Relaxed structures from a DFT study of a free-standing (111) film of 4 cation layers cut from cubic P-43m ZrO2; bare

They can include metastable forms, forms that only their symmetry keeps from distorting, and reference structures, such as a clean host or a free molecule. Many lattices were held, and may come from another functional. Learned potentials proposed many of the starting structures, and made any amorphous part.

A film (32 O and 16 Zr atoms), relaxed in r2SCAN+rVV10:
48
Lattice="7.2178 0 0 3.6089 6.2508 0 0 0 24.6" pbc="T T F"
O 5.571 1.203 7.024
O 3.766 4.338 7.017
O 1.745 1.004 7.227
O 7.158 4.126 7.226
Zr 7.215 2.092 7.856
Zr 5.41 5.215 7.858
Zr 3.695 2.064 7.959
Zr 9.113 5.196 7.956
O 3.834 0.102 8.55
O 2.035 3.232 8.552
O 5.292 3.092 8.768
O 10.712 6.214 8.772
O 7.373 2.196 9.946
O 5.571 5.317 9.951
O 3.48 1.987 10.185
O 8.892 5.116 10.185
Zr 0.023 0.004 10.839
Zr 1.809 3.109 10.802
Zr 5.436 3.131 10.837
Zr 7.222 6.233 10.802
O 5.573 1.124 11.433
O 3.765 4.247 11.431
O 1.65 0.967 11.687
O 7.067 4.088 11.689
O 3.73 0.082 12.913
O 1.927 3.206 12.915
O 5.242 3.017 13.17
O 10.657 6.141 13.17
Zr 1.796 1.016 13.8
Zr 5.377 1.011 13.764
Zr 3.572 4.136 13.765
Zr 7.21 4.141 13.8
O 7.343 2.135 14.416
O 5.541 5.261 14.418
O 3.414 1.991 14.654
O 8.827 5.118 14.653
O 5.483 1.112 15.832
O 3.678 4.24 15.832
O 1.578 0.884 16.05
O 6.994 4.009 16.051
Zr 7.167 1.985 16.645
Zr 5.364 5.111 16.644
Zr 3.583 2.08 16.745
Zr 8.997 5.205 16.745
O 3.651 0.019 17.376
O 1.848 3.144 17.376
O 5.171 3.06 17.581
O 10.583 6.185 17.583

A film (32 O and 16 Zr atoms), relaxed in r2SCAN+rVV10 with its symmetry held:
48
Lattice="7.2178 0 0 3.6089 6.2508 0 0 0 24.5" pbc="T T F"
O 1.658 0.957 7.015
O 5.56 0.957 7.015
O 3.609 4.337 7.015
O 7.218 4.167 7.177
Zr 7.218 2.046 7.815
Zr 5.381 5.228 7.815
Zr 9.055 5.228 7.815
Zr 3.609 2.084 7.906
O 3.609 0.149 8.529
O 1.934 3.051 8.529
O 5.284 3.051 8.529
O 0 0 8.731
O 7.218 2.272 9.927
O 5.576 5.115 9.927
O 8.86 5.115 9.927
O 3.609 2.084 10.162
Zr 5.426 3.132 10.72
Zr 9.01 3.132 10.72
Zr 7.218 6.237 10.72
Zr 0 0 10.767
O 1.683 0.972 11.406
O 5.535 0.972 11.406
O 3.609 4.308 11.406
O 7.218 4.167 11.636
O 3.609 0.189 12.881
O 1.968 3.031 12.881
O 5.249 3.031 12.881
O 0 0 13.144
Zr 1.821 1.052 13.67
Zr 5.396 1.052 13.67
Zr 3.609 4.148 13.67
Zr 7.218 4.167 13.717
O 7.218 2.229 14.377
O 5.539 5.136 14.377
O 8.897 5.136 14.377
O 3.609 2.084 14.587
O 1.647 0.951 15.769
O 5.571 0.951 15.769
O 3.609 4.349 15.769
O 7.218 4.167 16.029
Zr 7.218 2.05 16.553
Zr 5.384 5.226 16.553
Zr 9.051 5.226 16.553
Zr 3.609 2.084 16.654
O 3.609 0.117 17.313
O 1.906 3.067 17.313
O 5.312 3.067 17.313
O 0 0 17.485
